Relaxed structures: Fm-3m SrSe(100) on P3121 Te(10-10)

4 cells of SrSe(100) on 3 of Te(10-10), with [011] along [1-210]; the film is strained by +1.1% and +1.0% in the plane and −0.1% along its normal. The learned potential PET-MAD placed the film on the substrate, for up to three pairs of terminations. DFT then relaxed up to 6 Å on each side of the interface, with the rest of the substrate held and the rest of the film rigid, and the same atoms of each slab alone.

The strained slab of Fm-3m SrSe(100) alone (24 Se and 24 Sr atoms), relaxed in r2SCAN+rVV10:
48
Lattice="4.4666 0 0 0 17.851 0 0 0 28.8" pbc="T T F"
Se 1.376 3.737 6.604
Se 1.376 8.2 6.604
Se 1.376 12.662 6.604
Se 1.376 17.125 6.604
Sr 3.61 1.504 6.684
Sr 3.61 5.967 6.684
Sr 3.61 10.43 6.684
Sr 3.61 14.893 6.684
Se 3.608 1.505 9.736
Sr 1.376 3.735 9.71
Se 3.608 5.967 9.736
Sr 1.376 8.198 9.71
Se 3.608 10.43 9.736
Sr 1.376 12.66 9.71
Se 3.608 14.893 9.736
Sr 1.376 17.123 9.71
Sr 3.609 1.502 12.837
Se 1.375 3.733 12.837
Sr 3.609 5.965 12.837
Se 1.375 8.196 12.837
Sr 3.609 10.427 12.837
Se 1.375 12.659 12.837
Sr 3.609 14.89 12.837
Se 1.375 17.121 12.837
Se 3.609 1.502 15.961
Sr 1.375 3.733 15.961
Se 3.609 5.965 15.961
Sr 1.375 8.196 15.961
Se 3.609 10.427 15.961
Sr 1.375 12.659 15.961
Se 3.609 14.89 15.961
Sr 1.375 17.121 15.961
Sr 3.614 1.507 19.089
Se 1.375 3.736 19.064
Sr 3.614 5.969 19.089
Se 1.375 8.199 19.064
Sr 3.614 10.432 19.089
Se 1.375 12.662 19.064
Sr 3.614 14.895 19.089
Se 1.375 17.125 19.064
Sr 1.377 3.736 22.115
Sr 1.377 8.199 22.115
Sr 1.377 12.662 22.115
Sr 1.377 17.125 22.115
Se 3.609 1.506 22.196
Se 3.609 5.968 22.196
Se 3.609 10.431 22.196
Se 3.609 14.894 22.196
